Relaxed structures: amorphous Sn68Ge19In13 oxide

A learned potential made each cell by melting and quenching, and DFT then relaxed it at 0 K.

A cell of the glass, with its volume free (Ge7In4O66Sn23), relaxed in r2SCAN+rVV10:
100
Lattice="10.7955 0 0 0 10.7955 0 0 0 10.7955" pbc="T T T"
O 3.398 0.584 0.049
O 1.642 3.212 0.007
Sn 5.255 1.276 0.155
O 7.545 1.357 0.174
In 2.865 4.878 0.527
O 5.775 9.962 0.529
O 4.665 3.137 0.596
O 10.314 4.57 0.805
Sn 0.264 7.799 0.786
Ge 0.213 2.748 1.137
O 5.686 5.542 1.083
O 9.225 8.681 1.112
O 0.478 0.984 1.181
Sn 2.239 0.261 1.55
O 1.546 9.176 1.695
Sn 8.575 4.805 1.903
O 4.183 7.431 1.973
O 5.804 1.249 2.144
O 9.442 2.636 2.148
O 7.793 6.674 2.145
Sn 7.861 1.473 2.199
Sn 5.222 3.96 2.329
O 0.897 6.849 2.435
Ge 5.815 6.798 2.36
O 7.147 3.505 2.468
O 3.281 4.56 2.536
O 7.806 10.258 2.626
O 0.952 3.293 2.713
Ge 8.341 8.44 2.661
O 3.754 9.931 2.743
Sn 5.72 10.131 2.737
Sn 2.603 8.06 3.02
O 6.469 8.32 3.137
O 2.72 1.398 3.169
O 9.475 4.88 3.736
O 5.666 5.667 3.707
O 9.482 8.137 3.927
O 4.711 2.977 4.014
Sn 2.652 3.299 4.07
Sn 10.342 3.054 4.236
O 7.817 1.648 4.258
In 0.438 6.065 4.305
O 5.369 0.194 4.629
O 10.416 1.135 4.568
O 2.403 6.772 4.553
Sn 3.294 0.185 4.71
O 2.216 9.336 4.666
O 1.146 4.16 5.048
Sn 6.188 2.341 5.174
O 2.612 1.822 5.687
O 7.799 9.731 5.722
O 6.808 4.208 5.836
Sn 5.701 6.087 5.755
O 7.625 6.755 5.79
O 4.931 8.025 5.785
Sn 9 0.669 5.892
O 4.023 4.978 5.946
O 9.408 3.232 6.023
Sn 9.129 8.208 5.954
O 10.192 6.438 6.078
In 2.846 7.977 6.2
O 10.378 9.834 6.162
Sn 8.647 5.027 6.326
In 5.92 9.788 6.591
O 7.042 1.22 6.724
O 4.935 2.46 6.792
O 3.9 10.495 6.757
Sn 3.329 1.433 7.609
O 2.534 6.501 7.727
O 1.745 9.015 7.653
O 9.65 0.885 7.851
Sn 3.871 4.95 7.92
O 5.578 6.238 7.871
O 9.377 8.433 8.02
Ge 6.272 2.338 8.075
Sn 0.049 10.005 8.182
O 8.278 5.41 8.258
O 2.76 3.257 8.362
O 1.459 1.108 8.502
O 0.274 4.262 8.514
O 6.688 9.446 8.641
O 7.868 2.582 8.769
O 5.574 3.828 8.789
O 5.187 1.147 8.936
Ge 1.08 2.803 9.109
Sn 2.265 7.797 9.214
O 3.991 8.708 9.388
Ge 8.815 1.287 9.544
Sn 9.585 4.898 9.667
Sn 6.225 5.495 9.742
O 4.073 5.628 9.844
Sn 8.501 8.474 9.793
Ge 5.583 8.912 9.916
O 0.743 8.976 9.942
O 9.273 10.364 9.876
O 10.17 2.378 10.102
O 9.724 6.858 10.259
O 6.713 7.524 10.342
O 7.854 4.716 10.737
O 1.733 6.606 10.731

A cell of the glass, with its volume free (Ge6In4O64Sn23), relaxed in r2SCAN+rVV10:
97
Lattice="10.7967 0 0 0 10.7967 0 0 0 10.7967" pbc="T T T"
O 3.12 0.693 0.339
O 3.396 5.816 0.29
Sn 9.582 2.625 0.358
O 10.698 0.833 0.54
O 7.202 9.592 0.647
O 0.743 3.191 0.74
Sn 9.193 10.295 0.724
O 8.212 6.985 0.948
Sn 10.299 7.362 0.924
O 3.036 8.731 0.929
Sn 6.542 0.656 1.111
O 5.649 2.494 1.102
Ge 4.78 6.376 1.233
Sn 1.647 1.476 1.44
O 6.021 5.259 1.742
Sn 8.058 5.147 1.776
O 10.074 5.652 2.013
O 8.72 3.17 2.136
O 9.784 8.987 2.157
O 8.174 0.444 2.434
O 1.07 7.364 2.357
O 1.513 10.563 2.58
O 5.257 0.304 2.672
O 3.98 7.035 2.699
Sn 2.453 8.713 2.838
O 2.663 2.26 2.956
In 4.745 2.364 3.05
O 0.012 1.738 3.316
O 1.994 4.827 3.332
Sn 8.749 1.904 3.73
O 7.969 5.561 3.704
Sn 0.326 5.961 3.726
O 4.686 4.244 3.838
In 8.633 8.83 3.896
O 6.832 2.795 4.068
Ge 0.65 0.065 4.169
O 6.626 8.525 4.219
Sn 3.516 5.779 4.26
Sn 1.371 3.123 4.369
O 3.649 9.184 4.374
Sn 5.401 10.137 4.469
Sn 6.433 4.9 4.627
O 1.125 9.206 4.606
O 9.705 10.602 4.634
O 10.584 4.28 4.705
O 9.876 7.225 4.684
O 7.141 0.253 5.021
O 2.04 6.755 5.141
O 4.663 1.299 5.234
O 5.163 6.374 5.227
O 1.426 1.226 5.308
O 8.736 2.035 5.776
O 2.69 3.435 5.876
Sn 6.561 1.987 6.01
In 2.27 8.533 6.255
O 8.435 8.82 6.318
O 5.987 3.872 6.359
O 7.587 6.148 6.351
In 6.283 7.879 6.384
Sn 8.767 0.052 6.507
O 5.104 9.601 6.512
Sn 3.062 1.612 6.584
Sn 9.415 7.051 6.612
O 2.337 10.45 7.142
O 0.327 7.874 7.351
O 7.148 0.793 7.577
O 10.286 5.565 7.779
O 5.269 6.578 7.84
O 10.186 0.078 7.87
Sn 6.575 5.069 7.92
O 4.553 1.597 7.978
O 8.019 3.777 8.147
Ge 1.05 0.119 8.306
O 1.7 1.818 8.336
O 2.579 7.475 8.32
Sn 5.579 10.45 8.339
Ge 0.971 6.608 8.511
O 6.858 8.889 8.51
O 2.1 5.091 8.599
Ge 9.167 4.775 9.031
O 8.027 6.318 8.969
O 5.188 4.357 9.233
Sn 3.925 6.226 9.242
O 4.114 9.455 9.231
O 10.322 3.34 9.262
Sn 1.486 3.482 9.593
O 1.332 9.916 9.71
Sn 4.803 2.51 9.977
O 5.693 0.725 10.06
O 0.287 6.392 10.137
Sn 7.391 7.953 10.181
O 9.483 8.719 10.282
Ge 2.971 9.878 10.442
O 3.096 3.136 10.607
O 5.486 7.227 10.602
O 8.238 1.193 10.709
O 8.603 4.382 10.731

A cell of the glass, with its volume free (Ge7In4O66Sn23), relaxed in r2SCAN+rVV10:
100
Lattice="10.7728 0 0 0 10.7728 0 0 0 10.7728" pbc="T T T"
O 10.578 2.323 0.077
Ge 10.593 4.142 0.051
O 5.298 0.811 0.244
O 6.162 8.478 0.253
Sn 1.318 0.868 0.445
In 0.878 8.367 0.385
O 6.367 3.589 0.545
Sn 3.26 4.146 0.586
O 10.201 10.702 0.847
O 3.685 6.11 1.009
Sn 7.731 4.941 1.13
O 7.889 1.239 1.203
Ge 6.154 1.976 1.233
O 1.355 4.311 1.247
O 9.853 5.319 1.298
O 1.902 9.845 1.426
O 8.302 8.916 1.5
O 4.147 2.911 1.803
O 1.349 7.175 1.954
O 4.448 8.496 1.968
O 6.206 6.123 2.097
Sn 6.516 8.234 2.318
O 1.365 1.289 2.445
Sn 8.789 10.688 2.497
Sn 0.575 5.491 2.737
O 6.024 1.54 2.937
Sn 3.247 7.203 2.861
O 7.61 4.076 3.034
O 10.194 9.353 3.408
Sn 1.506 10.158 3.425
O 10.427 3.911 3.452
O 7.948 7.108 3.463
O 9.397 1.509 3.596
Sn 4.288 2.177 3.618
O 7.312 9.751 3.677
O 2.458 5.593 3.802
O 3.404 0.215 3.856
Sn 0.623 2.259 4.011
Sn 6.373 5.446 4.003
Ge 9.394 7.884 4.088
O 4.934 7.031 4.217
O 4.941 4.034 4.348
O 10.679 6.688 4.269
O 2.239 8.457 4.262
O 2.528 2.9 4.455
Sn 8.585 3.182 4.566
O 0.851 0.517 5.004
O 4.818 1.429 5.538
Sn 3.263 4.511 5.462
O 7.746 5.034 5.455
O 5.078 9.363 5.501
Ge 3.906 10.647 5.523
O 7.456 1.921 5.594
O 10.355 2.97 5.686
O 9.011 8.076 5.785
In 7.368 9.648 5.804
In 1.219 7.274 5.952
Ge 4.813 7.573 6.012
O 4.723 5.748 6.338
O 6.556 7.612 6.338
O 1.681 5.286 6.424
O 9.218 10.443 6.542
Ge 6.105 1.74 6.773
O 3.24 7.888 6.801
In 10.49 1.253 6.906
Sn 8.154 6.463 6.95
O 2.825 10.748 6.854
O 3.753 3.532 7.143
O 10.088 6.03 7.103
O 6.587 0.093 7.307
O 0.87 8.73 7.429
Sn 0.251 4.321 7.541
O 6.391 3.307 7.563
O 1.266 2.527 7.674
O 9.369 3.174 7.882
Sn 5.105 4.845 8.147
Sn 9.827 9.269 8.055
O 4.786 1.371 8.254
O 8.225 8.056 8.253
Sn 2.724 9.329 8.29
O 7.283 5.269 8.375
Sn 3.014 2.184 8.618
Ge 7.897 3.566 8.745
O 10.304 0.329 8.839
O 4.925 6.596 8.971
O 4.626 9.328 9.076
Sn 5.945 0.071 9.309
O 7.513 1.885 9.297
O 2.184 0.202 9.418
O 0.674 4.812 9.451
O 4.064 3.91 9.576
O 7.839 10.171 9.725
O 2.489 8.04 9.876
O 10.1 8.371 9.911
Sn 9.042 1.033 10.283
O 8.772 3.959 10.332
Sn 8.085 8.235 10.339
Sn 4.41 7.67 10.509
O 2.433 2.403 10.552
O 7.807 6.385 10.648

A cell of the glass, with its volume free (Ge6In6O67Sn23), relaxed in r2SCAN+rVV10:
102
Lattice="10.8823 0 0 0 10.8823 0 0 0 10.8823" pbc="T T T"
In 9.229 0.806 0.169
O 1.45 4.474 0.153
O 9.949 2.751 0.326
O 9.783 5.248 0.337
O 7.954 7.212 0.309
Ge 4.078 1.39 0.381
O 7.495 4.223 0.684
O 0.472 8.057 0.927
O 0.332 0.108 0.981
In 3.381 4.96 0.965
O 8.226 10.123 0.992
O 3.325 2.817 1.108
O 5.901 9.26 1.122
Sn 4.312 8.149 1.223
Sn 0.055 4.047 1.534
O 5.429 6.381 1.501
O 2.789 6.895 1.493
O 2.878 9.664 1.549
O 4.892 0.883 1.827
O 7.936 1.569 1.885
Ge 7.631 3.248 2.173
In 6.722 10.795 2.331
Ge 0.676 0.687 2.612
Sn 1.237 7.228 2.725
O 0.531 2.463 2.796
O 6.034 3.465 2.777
O 9.218 3.756 2.834
O 1.046 5.215 2.819
In 3.859 2.54 3.092
O 3.901 4.775 3.095
O 2.37 0.709 3.207
O 7.648 5.746 3.205
O 4.141 8.582 3.357
Ge 2.848 9.861 3.369
O 1.21 9.167 3.499
Sn 5.755 5.371 3.55
O 10.315 7.387 3.584
O 10.288 0.343 3.775
Sn 10.007 2.616 4.385
O 6.731 10.48 4.372
Sn 9.066 6.128 4.483
O 2.224 6.841 4.636
O 4.848 1.62 4.697
O 8.115 2.105 4.727
O 2.573 3.275 4.75
In 10.123 9.271 4.731
O 10.428 4.633 4.926
O 5.604 6.919 4.926
O 8.356 8.033 5.015
Sn 1.628 4.957 5.24
O 3.178 9.862 5.206
O 6.068 4.229 5.342
Sn 3.894 7.838 5.352
Ge 7.644 0.601 5.477
Sn 4.366 3.277 5.887
Sn 4.536 0.133 6.105
O 0.049 2.212 6.055
O 9.049 10.659 6.184
O 8.222 5.838 6.325
O 3.56 5.055 6.398
Sn 6.998 7.578 6.446
O 10.852 8.666 6.628
O 5.443 8.997 6.592
O 6.368 0.761 6.783
O 3.451 1.747 6.781
O 0.988 5.524 7.045
Sn 7.106 4.454 7.2
O 3.355 7.807 7.296
O 8.063 2.644 7.434
O 5.865 6.093 7.63
Sn 10.043 2.011 7.783
O 5.467 3.354 7.783
In 1.358 7.556 7.853
O 7.933 8.467 7.947
Sn 9.671 9.516 8.015
O 3.746 10.58 7.975
Sn 4.1 5.142 8.356
O 0.808 1.275 8.6
Sn 2.737 1.497 8.608
Sn 4.623 8.918 8.613
Sn 6.556 1.531 8.683
O 2.649 3.55 8.678
O 9.189 0.451 8.804
O 10.131 3.759 8.838
Sn 1.028 4.802 9.044
O 0.867 9.313 9.024
O 10.796 6.558 9.094
O 7.722 4.958 9.207
O 2.586 6.161 9.176
O 6.26 10.401 9.31
O 4.768 1.811 9.694
O 5.823 7.711 9.768
O 7.805 2.225 10.042
O 9.34 8.987 9.951
Ge 8.798 3.85 10.223
O 4.831 4.906 10.229
O 3.427 8.689 10.233
Sn 7.293 9.037 10.444
O 2.684 0.586 10.475
Sn 6.528 5.865 10.709
Sn 9.917 7.202 10.715
Sn 1.63 9.641 10.818

A cell of the glass, with its volume free (Ge6In4O64Sn23), relaxed in r2SCAN+rVV10:
97
Lattice="10.7392 0 0 0 10.7392 0 0 0 10.7392" pbc="T T T"
O 0.648 4.902 0.139
O 8.186 6.411 0.528
O 6.786 8.989 0.539
In 2.329 6.56 0.645
O 3.927 8.241 0.69
O 10.096 8.399 0.703
O 4.798 0.596 0.758
O 1.609 10.329 0.848
O 7.879 1.299 0.914
Sn 3.887 2.567 1.08
O 9.197 3.464 1.387
O 3.288 4.825 1.385
Sn 8.26 8.034 1.617
Sn 3.43 10.003 1.604
Ge 10.629 4.463 1.724
O 10.462 1.138 2.119
O 1.799 7.881 2.222
In 0.207 9.645 2.229
O 2.988 1.28 2.34
O 6.271 5.486 2.519
O 10.515 6.031 2.485
O 8.91 9.727 2.555
O 4.906 3.142 2.699
Sn 8.663 1.746 2.8
O 0.82 3.556 2.906
Sn 4.365 5.141 3.036
Sn 1.298 1.662 3.264
O 4.321 9.732 3.346
O 7.362 8.011 3.444
O 6.969 0.777 3.491
Sn 1.19 6.776 3.777
O 7.863 3.223 3.94
O 4.761 7.035 3.913
O 1.278 10.467 3.885
O 2.559 5.23 4.055
Sn 6.814 6.261 4.225
Sn 5.981 2.442 4.282
In 8.001 9.861 4.478
O 9.399 0.853 4.623
O 10.576 8.202 4.594
Ge 4.119 8.51 4.561
O 5.298 4.564 4.857
O 8.603 5.733 4.905
O 2.435 8.153 4.894
O 4.644 1.32 5.123
O 1.937 2.278 5.074
O 0.462 5.772 5.365
Sn 1.616 4.214 5.721
Sn 1.103 9.495 5.673
O 10.481 3.183 5.868
In 8.456 3.965 6.052
O 8.386 8.315 6.062
Ge 10.018 1.472 6.172
O 6.167 6.515 6.176
Sn 9.799 6.931 6.236
O 4.893 8.949 6.153
O 6.56 2.954 6.26
Sn 3.315 1.727 6.519
Ge 4.761 5.176 6.478
O 3.356 6.243 6.462
O 7.104 10.327 6.466
O 2.708 10.465 6.529
O 3.432 3.758 6.595
O 0.077 0.071 6.759
Sn 6.662 8.339 7.034
O 0.817 7.938 7.099
O 8.718 1.99 7.229
Sn 6.75 1.32 7.342
O 8.98 5.517 7.46
O 1.108 4.952 7.748
O 4.782 1.048 7.815
Sn 3.997 9.85 7.942
O 5.49 4.762 8.032
Sn 2.234 6.725 8.014
O 1.919 2.066 8.113
O 3.911 7.87 8.54
O 6.816 7.305 8.735
O 9.479 7.642 8.786
O 5.788 9.651 8.998
O 7.337 1.287 9.261
Sn 1.404 3.717 9.33
Sn 8.327 6.053 9.322
O 10.64 10.183 9.381
O 7.884 4.13 9.478
O 3.016 5.208 9.455
O 2.967 10.36 9.493
Ge 4.78 4.73 9.623
O 10.574 2.302 9.659
O 1.393 7.485 9.739
Sn 1.375 0.722 9.757
Ge 10.636 8.492 9.761
Sn 5.375 7.885 10.099
Sn 8.708 2.588 10.295
O 5.005 3.148 10.294
O 5.401 5.993 10.623
Sn 6.516 0.144 10.661
O 2.202 2.416 10.711

A cell of the glass, with its volume free (Ge7In4O66Sn23), relaxed in r2SCAN+rVV10:
100
Lattice="10.8852 0 0 0 10.8852 0 0 0 10.8852" pbc="T T T"
Sn 6.89 6.304 0.221
In 0.403 7.096 0.348
O 7.002 2.494 0.372
O 5.488 0.049 0.503
O 2.201 0.996 0.472
O 2.674 4.411 0.65
Ge 5.501 3.312 0.76
Ge 0.596 1.985 1.134
O 7.904 9.87 1.1
O 10.761 0.285 1.307
O 8.641 5.372 1.263
O 1.596 8.747 1.332
O 5.731 4.957 1.362
O 9.73 2.858 1.515
Sn 3.916 0.58 1.716
O 4.35 2.49 1.745
O 4.221 9.291 1.762
O 6.364 7.385 1.863
O 0.636 5.726 1.962
O 9.976 7.918 2.084
O 3.394 6.653 2.282
Sn 6.237 9.401 2.28
Ge 2.892 8.349 2.433
Sn 9.548 9.868 2.406
O 1.325 2.758 2.532
Sn 2.341 4.534 2.537
Sn 9.744 6.086 2.797
O 2.495 0.114 2.964
Sn 5.184 6.215 3.179
O 5.476 0.176 3.3
O 8.577 0.642 3.274
Sn 8.799 2.684 3.255
O 6.946 3.065 3.509
O 7.897 9.115 3.486
O 4.206 4.467 3.602
O 9.629 4.44 3.952
O 5.526 8.202 4.081
O 2.411 8.413 4.128
O 10.737 10.217 4.112
O 1.549 4.752 4.373
O 6.764 5.859 4.42
Sn 1.86 10.261 4.641
O 9.279 6.835 4.675
O 9.964 2.109 4.902
Sn 7.459 7.783 4.87
Ge 5.347 0.428 5.087
In 5.873 3.845 5.079
Sn 9.179 0.268 5.188
O 4.123 6.325 5.267
In 0.992 2.82 5.54
O 5.025 2.025 5.624
Ge 2.686 5.403 5.6
O 2.073 1.034 5.685
O 4.065 10.22 5.707
O 6.96 10.773 5.742
Sn 9.361 5.139 5.85
O 9.007 9.178 5.853
In 4.529 8.224 6.035
O 2.854 3.76 6.308
O 7.787 4.117 6.406
O 1.606 6.418 6.525
O 1.167 9.623 6.58
O 6.687 8.291 6.665
O 10.85 4.228 6.771
Sn 10.52 8.378 7.086
O 8.88 0.536 7.183
O 5.384 4.324 7.267
O 9.812 6.511 7.287
Ge 7.643 9.823 7.27
O 0.59 1.928 7.499
Sn 1.904 0.407 7.705
O 3.827 7.662 7.843
Sn 3.891 3.229 8.006
Sn 0.739 5.526 8.137
O 9.052 9.058 8.236
Sn 7.077 3.769 8.269
O 3.418 1.407 8.444
O 6.247 1.98 8.444
O 0.86 7.671 8.573
Sn 9.985 1.451 8.725
O 2.607 4.76 8.738
O 8.966 3.142 8.863
Ge 2.599 8.107 8.9
O 6.796 10.02 8.876
O 0.408 10.856 9.07
O 2.623 9.797 9.355
O 7.583 4.844 9.863
O 8.698 0.524 10.023
Sn 6.676 0.878 10.028
O 4.813 3.728 9.964
O 10.715 5.428 9.956
O 5.234 6.67 10.072
Sn 8.579 9.309 10.146
Sn 3.716 5.498 10.326
O 8.227 7.433 10.298
O 0.109 2.575 10.372
O 2.455 7.094 10.356
Sn 9.38 4.036 10.7
O 10.5 8.953 10.661
Sn 1.179 10.219 10.843
